Relaxed point defects in BCuSeS (Pna21)

Each is one defect in a periodic cell, named by the atoms that it adds and removes. Nearby atoms may have rearranged, and its site needn't be the most stable one. Unless it was free, the lattice is the bulk crystal's, which may come from another functional.

B in place of one Cu atom (B17Cu15S16Se16, charge +2), loosely relaxed in r2SCAN:
64
Lattice="-5.8542 -7.193 5.8594 5.8542 -7.193 5.8594 -5.8542 7.193 5.8594" pbc="T T T"
S 0.593 -2.529 2.35
S -2.345 -1.059 2.38
B -0.428 -0.987 2.879
Se -0.36 -0.753 4.982
Se -3.399 -2.833 5.097
S -3.489 -6.131 5.31
S 2.358 -6.071 5.312
S -0.627 -4.634 5.306
S -3.542 1.058 5.301
B 0.435 -6.197 5.795
B -2.513 2.629 5.826
B -5.332 -6.165 5.864
B -2.502 -4.609 5.896
B 3.322 -4.456 5.866
B -5.389 0.928 5.901
B -5.317 -2.765 5.965
Cu 0.397 -2.743 6.045
Cu -2.486 -0.824 6.002
Cu -5.47 4.398 5.984
Se 0.334 -6.486 7.918
Se -5.501 -6.427 7.934
Se 3.247 -4.321 7.943
Se -2.592 2.843 7.931
Se -2.536 -4.4 7.956
S -5.245 -2.56 7.998
Se -5.504 0.764 7.953
S 0.595 -9.758 8.158
S -2.312 -8.274 8.242
S -2.305 -1.064 8.22
S -8.206 -1.042 8.221
S 0.604 -2.503 8.259
B -3.371 -9.817 8.743
B 2.447 -9.783 8.662
B -0.43 -8.257 8.696
B -3.275 -2.648 8.678
B -6.332 -0.953 8.672
B -0.414 -0.949 8.767
Cu 2.463 -6.35 8.938
Cu -6.294 -4.403 8.909
Cu -6.319 2.788 8.949
Cu -3.362 -6.394 8.968
Cu -0.369 -4.439 8.95
Cu -3.351 0.822 8.958
Se -3.256 -2.844 10.786
Se -6.167 -0.759 10.775
Se -3.324 -9.995 10.853
Se -0.299 -8.146 10.942
Se -9.153 -2.832 10.873
Se -0.345 -0.653 10.87
S -6.483 -4.661 11.132
S -0.491 -11.647 11.217
S -3.556 -6.135 11.173
S -0.626 -4.778 11.15
B -5.457 -6.209 11.68
B -2.525 -4.595 11.659
Cu -5.414 -2.771 11.78
Cu -2.502 -8.017 11.862
Cu -8.289 -0.853 11.866
Cu -2.499 -0.826 11.863
Se -5.536 -6.412 13.788
Se -2.596 -4.331 13.784
B -3.361 -9.786 14.634
Cu -3.387 -6.335 14.799
Cu -6.301 -4.402 14.838

B in place of one Cu atom (B17Cu15S16Se16, charge +1, atomic moments summing to 0.5 μB), loosely relaxed in r2SCAN:
64
Lattice="-5.8542 -7.193 5.8594 5.8542 -7.193 5.8594 -5.8542 7.193 5.8594" pbc="T T T"
S 0.608 -2.535 2.369
S -2.35 -1.078 2.4
B -0.43 -1.005 2.901
Se -0.378 -0.761 5.005
Se -3.469 -2.864 5.16
S -3.486 -6.158 5.312
S 2.363 -6.066 5.289
S -0.629 -4.637 5.28
S -3.549 1.112 5.286
B 0.434 -6.185 5.774
B -5.454 1.03 5.785
B -2.507 2.642 5.817
B -5.345 -6.246 5.867
B -2.504 -4.611 5.881
B 3.332 -4.476 5.859
Cu 0.433 -2.761 6.009
Cu -2.536 -0.809 5.998
Cu -5.44 4.445 6.006
B -5.235 -3.201 6.189
Se -5.518 -6.454 7.949
Se 0.344 -6.433 7.877
Se 3.254 -4.324 7.929
Se -5.511 0.766 7.881
Se -2.571 2.851 7.932
Se -2.532 -4.421 7.956
S -5.234 -2.64 8.01
S 0.565 -9.694 8.21
S -2.327 -8.249 8.217
S 0.612 -2.504 8.228
S -2.326 -1.088 8.219
B -6.326 -0.951 8.624
B -3.347 -9.806 8.745
B 2.411 -9.785 8.706
B -0.448 -8.13 8.746
B -3.298 -2.683 8.692
B -0.429 -0.972 8.757
Cu 2.482 -6.356 8.929
Cu -6.312 -4.434 8.945
Cu -0.382 -4.415 8.936
Cu -3.36 0.829 8.928
Cu -6.317 2.771 8.923
Cu -3.383 -6.395 8.978
Se -6.15 -0.753 10.743
Se -0.276 -7.921 10.829
Se -3.295 -2.828 10.803
Se -3.259 -9.979 10.853
Se -9.135 -2.816 10.853
Se -0.357 -0.716 10.863
S -0.642 -4.627 11.15
S -3.561 -6.111 11.177
S -6.472 -4.654 11.156
S -0.44 -11.777 11.267
B -5.457 -6.207 11.699
B -2.539 -4.553 11.662
Cu -2.434 -7.971 11.814
Cu -5.434 -2.751 11.848
Cu -8.268 -0.857 11.852
Cu -2.506 -0.819 11.875
Se -5.545 -6.42 13.806
Se -2.621 -4.325 13.798
S -2.341 -8.241 14.038
B -3.355 -9.781 14.607
Cu -3.383 -6.356 14.799
Cu -6.27 -4.387 14.871
